Relaxed structures: Pnnm In4Se3(100) on I4/mmm Sm2O2Te(102)

1 cell of In4Se3(100) on 1 of Sm2O2Te(102), with [001] along [010]; the film is strained by −2.3% and −3.0% in the plane and +2.1% along its normal. The learned potential PET-MAD placed the film on the substrate, for up to three pairs of terminations. DFT then relaxed up to 6 Å on each side of the interface, with the rest of the substrate held and the rest of the film rigid, and the same atoms of each slab alone.

The interface (32 In, 22 O, 24 Se, 22 Sm and 11 Te atoms), relaxed in r2SCAN+rVV10:
111
Lattice="3.9914 0 0 0 14.9798 0 0 0 56" pbc="T T F"
Sm 1.993 13.075 6.617
O 3.987 13.971 6.871
Te 3.976 10.525 6.968
O 0.002 6.775 7.107
Sm 1.994 7.651 7.641
Sm 0.001 4.845 8.228
Te 1.984 2.161 8.598
O 1.997 5.758 8.705
O 1.993 13.316 8.692
Sm 3.988 14.254 9.12
Sm 1.993 11.31 9.717
Te 0.014 8.514 10.263
O 3.99 12.274 10.259
O 0 4.826 10.383
Sm 1.995 5.678 10.955
Sm 3.99 2.775 11.331
O 1.996 3.7 11.881
O 1.996 11.19 11.881
Te 1.996 14.934 11.881
Sm 0 12.151 12.486
Sm 1.996 9.164 12.964
O 0 2.636 13.569
Te 0 6.381 13.569
O 0 10.126 13.569
Sm 1.996 3.598 14.175
Sm 0 0.611 14.652
O 1.996 1.573 15.258
O 1.996 9.062 15.258
Te 1.996 12.807 15.258
Sm 0 10.024 15.864
Sm 1.996 7.037 16.341
O 0 0.509 16.947
Te 0 4.254 16.947
O 0 7.999 16.947
Sm 1.996 1.471 17.552
Sm 0 13.464 18.03
O 1.996 6.936 18.636
Te 1.996 10.68 18.636
O 1.996 14.425 18.636
Sm 0 7.906 19.25
Sm 1.996 4.934 19.788
O 0.001 13.361 20.304
Te 0 2.17 20.399
O 0.001 5.891 20.392
Sm 1.996 14.348 20.876
Sm 0.001 11.317 21.405
O 1.997 12.307 21.93
Te 1.997 8.589 21.999
O 1.997 4.814 22.108
Sm 0.001 5.87 22.693
Sm 1.998 2.891 23.308
Te 0.002 0.059 23.513
O 0.001 11.454 23.739
O 0.002 3.806 23.953
Sm 1.997 12.482 24.146
In 0.002 9.311 24.835
Se 1.998 6.32 25.231
In 0.002 4.745 26.015
Se 1.999 1.961 26.355
In 0.003 0.229 26.455
Se 1.999 11.095 26.688
In 0.003 12.633 27.694
In 0.006 3.68 28.591
In 0.007 7.426 29.376
Se 2.002 5.02 29.928
In 0.005 1.323 30.012
Se 2.001 14.622 30.143
Se 2.002 9.785 30.166
In 0.006 11.589 30.254
In 2.005 4.098 32.423
Se 0.007 2.302 32.534
Se 0.008 7.172 32.469
In 2.004 8.851 32.662
Se 0.006 12.46 32.724
In 2.005 14.814 33.165
In 2.004 11.156 34.155
In 1.995 5.536 34.8
In 2.001 1.868 35.808
Se 0.004 4.227 36.23
In 2 7.833 36.297
Se 0.005 14.385 36.434
Se 0.005 9.508 36.478
In 2 12.589 36.54
In 0.003 5.092 38.73
Se 2.001 2.024 38.795
Se 2.001 6.892 38.845
In 0.005 0.345 38.982
Se 2 11.714 39.039
In 0.002 9.359 39.461
In 0.001 13.017 40.466
In 0.011 3.658 41.117
In 0.007 7.326 42.105
Se 2.003 4.968 42.543
In 0.007 1.36 42.614
Se 2.002 9.787 42.738
In 0.008 11.583 42.849
Se 2.002 14.664 42.804
Se 0.002 7.19 45.015
In 2.024 4.125 45.096
Se 0.032 2.263 45.162
In 1.982 8.873 45.26
Se 0.109 12.381 45.305
In 2.12 14.528 45.603
In 2.419 11.016 47.075
In 1.993 5.391 47.607
In 2.693 1.951 48.206
In 1.896 8.091 48.391
In 1.929 13.421 48.421
Se 0.003 4.417 49.016
Se 3.904 9.677 49.099
Se 3.958 14.572 49.596

The strained slab of Pnnm In4Se3(100) alone (32 In and 24 Se atoms), relaxed in r2SCAN+rVV10:
56
Lattice="3.9914 0 0 0 14.9798 0 0 0 38.4" pbc="T T F"
Se 2.008 7.129 7.204
Se 1.907 2.203 7.72
Se 2 11.906 7.748
In 3.888 0.599 8.439
In 3.985 5.964 8.37
In 0.738 9.455 8.668
In 3.989 12.854 9.182
In 0.404 3.557 9.77
In 0.11 7.058 11.217
Se 2.102 4.912 11.528
In 0.004 1.415 11.584
Se 2.033 9.771 11.689
In 0.03 11.636 11.727
Se 2.01 14.708 11.8
In 2.015 4.115 13.982
Se 0.018 7.189 14.028
Se 0.016 2.318 14.094
In 2.014 8.868 14.222
Se 0.016 12.476 14.284
In 2.014 14.83 14.724
In 2.014 11.173 15.715
In 2.004 5.553 16.36
In 2.01 1.884 17.367
Se 0.013 4.244 17.79
In 2.01 7.849 17.857
Se 0.014 9.525 18.038
Se 0.015 14.402 17.994
In 2.009 12.605 18.099
In 0.013 5.109 20.29
Se 2.01 2.041 20.355
Se 2.01 6.908 20.405
In 0.014 0.362 20.541
Se 2.01 11.73 20.599
In 0.011 9.376 21.021
In 0.011 13.033 22.026
In 0.02 3.675 22.677
In 0.017 7.343 23.664
Se 2.012 4.984 24.103
In 0.017 1.377 24.174
Se 2.012 9.804 24.297
In 0.018 11.6 24.409
Se 2.012 14.681 24.364
Se 0.011 7.207 26.575
Se 0.042 2.28 26.722
In 2.034 4.141 26.655
In 1.991 8.89 26.82
Se 0.118 12.398 26.865
In 2.129 14.544 27.163
In 2.428 11.033 28.635
In 2.003 5.408 29.167
In 2.702 1.967 29.766
In 1.905 8.107 29.951
In 1.939 13.438 29.981
Se 0.013 4.434 30.575
Se 3.914 9.693 30.659
Se 3.968 14.589 31.156

The interface (32 In, 22 O, 24 Se, 22 Sm and 11 Te atoms), relaxed in r2SCAN+rVV10:
111
Lattice="3.9914 0 0 0 14.9798 0 0 0 57.6" pbc="T T F"
Sm 1.993 13.075 7.008
O 3.987 13.971 7.262
Te 3.976 10.525 7.359
O 0.002 6.775 7.498
Sm 1.994 7.651 8.032
Sm 0.001 4.845 8.619
Te 1.984 2.161 8.989
O 1.997 5.758 9.096
O 1.993 13.316 9.083
Sm 3.988 14.254 9.511
Sm 1.993 11.31 10.108
O 3.99 12.274 10.65
Te 0.014 8.514 10.654
O 0 4.826 10.774
Sm 1.995 5.678 11.346
Sm 3.99 2.775 11.722
O 1.996 3.7 12.272
O 1.996 11.19 12.272
Te 1.996 14.934 12.272
Sm 0 12.151 12.877
Sm 1.996 9.164 13.355
O 0 2.636 13.96
Te 0 6.381 13.96
O 0 10.126 13.96
Sm 1.996 3.598 14.566
Sm 0 0.611 15.043
O 1.996 1.573 15.649
O 1.996 9.062 15.649
Te 1.996 12.807 15.649
Sm 0 10.024 16.255
Sm 1.996 7.037 16.732
O 0 0.509 17.338
Te 0 4.254 17.338
O 0 7.999 17.338
Sm 1.996 1.471 17.943
Sm 0 13.464 18.421
O 1.996 6.936 19.026
Te 1.996 10.68 19.026
O 1.996 14.425 19.026
Sm 0 7.894 19.636
Sm 1.996 4.928 20.175
O 3.99 13.34 20.693
Te 0.004 2.162 20.773
O 0.001 5.884 20.787
Sm 1.994 14.33 21.29
Sm 3.988 11.303 21.784
Te 1.989 8.579 22.328
O 1.992 12.278 22.33
O 1.998 4.775 22.486
Sm 0.002 5.794 23.107
Sm 1.999 2.811 23.616
Te 3.984 14.951 23.946
O 0.004 3.716 24.248
O 3.987 11.312 24.151
Sm 1.991 12.32 24.543
In 0.002 8.763 24.919
Se 1.998 6.191 25.712
In 0.008 4.47 26.419
Se 2.018 2.519 26.923
In 0.026 0.177 27.095
In 0.048 10.429 27.505
Se 2.044 12.47 27.527
Se 0.017 4.978 29.209
In 2.013 3.214 29.656
Se 0.021 0.175 30.101
Se 0.023 9.638 30.131
In 2.018 13.418 30.076
In 2.014 7.176 30.441
In 2.019 11.012 31.437
In 2.009 1.652 32.082
In 2.016 5.321 33.09
Se 0.018 2.961 33.512
In 2.015 14.336 33.579
Se 0.02 7.784 33.717
In 2.015 9.58 33.822
Se 0.02 12.66 33.761
In 0.018 2.096 36.012
Se 2.016 0.297 36.127
Se 2.016 5.165 36.077
In 0.019 6.844 36.264
Se 2.015 10.455 36.321
In 0.016 12.809 36.743
In 0.016 9.152 37.748
In 0.025 3.53 38.399
In 0.022 14.842 39.386
Se 2.017 2.221 39.825
In 0.022 5.829 39.896
Se 2.017 12.381 40.02
Se 2.017 7.504 40.086
In 0.023 10.585 40.131
In 2.02 3.091 42.331
Se 0.023 0.017 42.377
Se 0.022 4.887 42.443
Se 0.021 9.709 42.633
In 2.019 13.317 42.571
In 2.019 7.355 43.073
In 2.019 11.012 44.064
In 2.009 1.652 44.708
In 2.009 5.226 45.912
Se 0.015 2.903 46.147
Se 0.005 7.723 46.053
In 2.002 14.325 46.232
Se 0.009 12.591 46.331
In 1.997 9.521 46.359
In 0.007 7.642 48.716
Se 1.996 0.149 48.8
In 0.002 2.103 48.814
Se 2.009 5.741 49.002
Se 1.999 9.558 48.999
In 0.01 12.65 49.282
In 0.02 4.357 50.901

The strained slab of Pnnm In4Se3(100) alone (32 In and 24 Se atoms), relaxed in r2SCAN+rVV10:
56
Lattice="3.9914 0 0 0 14.9798 0 0 0 40.32" pbc="T T F"
In 0.021 8.032 7.375
In 0.02 14.715 8.909
Se 2.016 3.035 9.202
Se 2.018 6.816 9.29
In 0.02 10.404 9.358
Se 2.016 12.385 9.403
In 0.021 4.905 9.543
Se 0.022 14.924 11.832
In 2.017 2.99 11.871
Se 0.026 9.616 12.029
In 2.017 13.174 11.989
Se 0.021 4.784 12.177
In 2.019 7.332 12.432
In 2.025 10.84 13.522
In 2.015 1.48 14.167
In 2.021 5.149 15.174
Se 0.024 2.789 15.597
In 2.02 14.164 15.663
Se 0.025 7.612 15.801
Se 0.025 12.488 15.845
In 2.02 9.408 15.906
In 0.023 1.924 18.097
Se 2.021 0.125 18.212
Se 2.021 4.993 18.162
In 0.025 6.672 18.348
Se 2.02 10.283 18.406
In 0.022 12.637 18.828
In 0.021 8.98 19.833
In 0.031 3.358 20.484
In 0.027 14.67 21.471
Se 2.023 2.049 21.91
In 0.027 5.657 21.981
Se 2.022 12.209 22.104
Se 2.022 7.332 22.171
In 0.028 10.413 22.216
In 2.025 2.919 24.416
Se 0.027 4.715 24.527
Se 0.028 14.824 24.461
Se 0.026 9.537 24.717
In 2.024 13.145 24.655
In 2.025 7.183 25.158
In 2.025 10.84 26.148
In 2.015 1.48 26.793
In 2.014 5.054 27.996
Se 0.01 7.551 28.137
Se 0.02 2.731 28.231
In 2.007 14.153 28.317
In 2.002 9.349 28.444
Se 0.014 12.419 28.416
In 0.013 7.47 30.801
In 0.008 1.93 30.898
Se 2.001 14.957 30.884
Se 2.014 5.569 31.087
Se 2.005 9.386 31.084
In 0.016 12.478 31.366
In 0.026 4.185 32.985

The interface (32 In, 22 O, 24 Se, 22 Sm and 11 Te atoms), relaxed in r2SCAN+rVV10:
111
Lattice="3.9914 0 0 0 14.9798 0 0 0 57.6" pbc="T T F"
Sm 1.993 13.075 7.057
O 3.987 13.971 7.312
Te 3.976 10.525 7.409
O 0.002 6.775 7.548
Sm 1.994 7.651 8.081
Sm 0.001 4.845 8.669
Te 1.984 2.161 9.038
O 1.997 5.758 9.146
O 1.993 13.316 9.133
Sm 3.988 14.254 9.56
Sm 1.993 11.31 10.158
Te 0.014 8.514 10.704
O 3.99 12.274 10.7
O 0 4.826 10.824
Sm 1.995 5.678 11.396
Sm 3.99 2.775 11.772
O 1.996 3.7 12.321
O 1.996 11.19 12.321
Te 1.996 14.934 12.321
Sm 0 12.151 12.927
Sm 1.996 9.164 13.404
O 0 2.636 14.01
Te 0 6.381 14.01
O 0 10.126 14.01
Sm 1.996 3.598 14.616
Sm 0 0.611 15.093
O 1.996 1.573 15.699
O 1.996 9.062 15.699
Te 1.996 12.807 15.699
Sm 0 10.024 16.305
Sm 1.996 7.037 16.782
O 0 0.509 17.387
Te 0 4.254 17.387
O 0 7.999 17.387
Sm 1.996 1.471 17.993
Sm 0 13.464 18.471
O 1.996 6.936 19.076
Te 1.996 10.68 19.076
O 1.996 14.425 19.076
Sm 0.003 7.919 19.691
Sm 2.004 4.9 20.116
O 0.008 5.839 20.689
Te 3.983 2.147 20.831
O 3.987 13.381 20.767
Sm 1.992 14.351 21.35
Sm 3.981 11.323 21.904
O 1.986 12.346 22.407
O 2.011 4.832 22.457
Te 2.025 8.519 22.451
Sm 0.015 5.842 22.926
Sm 2.023 2.888 23.669
O 3.971 11.484 24.137
Te 0.047 0.132 24.186
O 0.026 3.891 24.219
Sm 1.98 12.35 24.644
In 0.267 7.609 25.675
In 0.06 4.582 26.5
Se 2.062 2.619 26.813
In 0.134 0.598 27.212
In 0.233 10.785 27.192
Se 2.247 8.598 27.381
Se 2.156 13.693 27.404
Se 0.203 5.852 29.605
Se 0.167 1.267 29.901
In 2.199 7.56 29.899
In 2.164 12.721 29.937
Se 0.172 10.983 29.95
In 2.17 3.636 30.511
In 2.174 0.053 31.386
In 2.164 9.413 32.031
In 2.17 5.744 33.039
Se 0.173 8.104 33.461
In 2.169 11.709 33.528
Se 0.174 3.282 33.666
Se 0.174 13.385 33.709
In 2.169 1.485 33.771
Se 2.17 5.901 36.026
In 0.172 8.969 35.961
Se 2.17 10.768 36.076
In 0.174 4.222 36.213
Se 2.169 0.611 36.27
In 0.171 13.236 36.692
In 0.17 1.914 37.697
In 0.18 7.535 38.348
In 0.176 11.203 39.336
In 0.176 5.237 39.845
Se 2.172 8.844 39.774
Se 2.171 3.561 40.035
Se 2.171 13.664 39.969
In 0.177 0.48 40.08
In 2.174 7.975 42.28
Se 0.177 11.049 42.326
Se 0.176 6.179 42.392
In 2.173 12.728 42.52
Se 0.175 1.357 42.582
In 2.174 3.711 43.022
In 2.174 0.053 44.013
In 2.164 9.413 44.658
In 2.168 5.53 45.729
Se 0.168 7.854 45.723
Se 0.163 3.265 46.427
In 2.157 1.457 46.451
In 2.159 11.469 46.472
Se 0.165 13.168 46.522
In 0.167 8.336 48.297
Se 2.159 6.286 48.759
Se 2.164 10.094 48.839
Se 2.158 0.694 48.964
In 0.166 4.261 49.095
In 0.165 13.366 49.43
In 0.163 1.72 50.851

The strained slab of Pnnm In4Se3(100) alone (32 In and 24 Se atoms), relaxed in r2SCAN+rVV10:
56
Lattice="3.9914 0 0 0 14.9798 0 0 0 40.32" pbc="T T F"
In 0.198 7.564 7.381
In 0.197 10.876 8.684
In 0.198 4.989 9.07
Se 2.193 8.618 9.205
Se 2.19 14.2 9.315
Se 2.194 2.973 9.376
In 0.194 0.953 9.863
Se 0.196 11.128 11.554
Se 0.198 6.028 11.723
In 2.193 7.822 11.729
In 2.192 12.819 11.69
Se 0.201 1.417 12.418
In 2.197 3.738 12.525
In 2.198 14.868 13.522
In 2.188 9.248 14.166
In 2.195 5.579 15.174
Se 0.197 7.939 15.596
In 2.194 11.544 15.663
Se 0.199 3.117 15.801
Se 0.199 13.22 15.845
In 2.194 1.32 15.906
In 0.197 8.804 18.096
Se 2.195 5.736 18.161
Se 2.194 10.603 18.211
In 0.198 4.056 18.348
Se 2.194 0.446 18.405
In 0.195 13.071 18.828
In 0.195 1.748 19.833
In 0.204 7.37 20.483
In 0.201 11.038 21.471
Se 2.196 8.679 21.909
In 0.201 5.072 21.98
Se 2.196 13.499 22.104
In 0.202 0.315 22.216
Se 2.196 3.396 22.17
In 2.199 7.809 24.416
Se 0.2 6.013 24.527
Se 0.202 10.884 24.461
Se 0.2 1.191 24.717
In 2.198 12.563 24.655
In 2.199 3.545 25.157
In 2.198 14.868 26.148
In 2.188 9.248 26.793
In 2.193 5.365 27.864
Se 0.193 7.689 27.858
In 2.182 1.292 28.587
Se 0.188 3.1 28.562
In 2.184 11.304 28.607
Se 0.19 13.003 28.658
In 0.192 8.171 30.432
Se 2.184 6.121 30.895
Se 2.189 9.929 30.975
Se 2.182 0.529 31.099
In 0.191 4.096 31.23
In 0.19 13.201 31.565
In 0.188 1.555 32.986
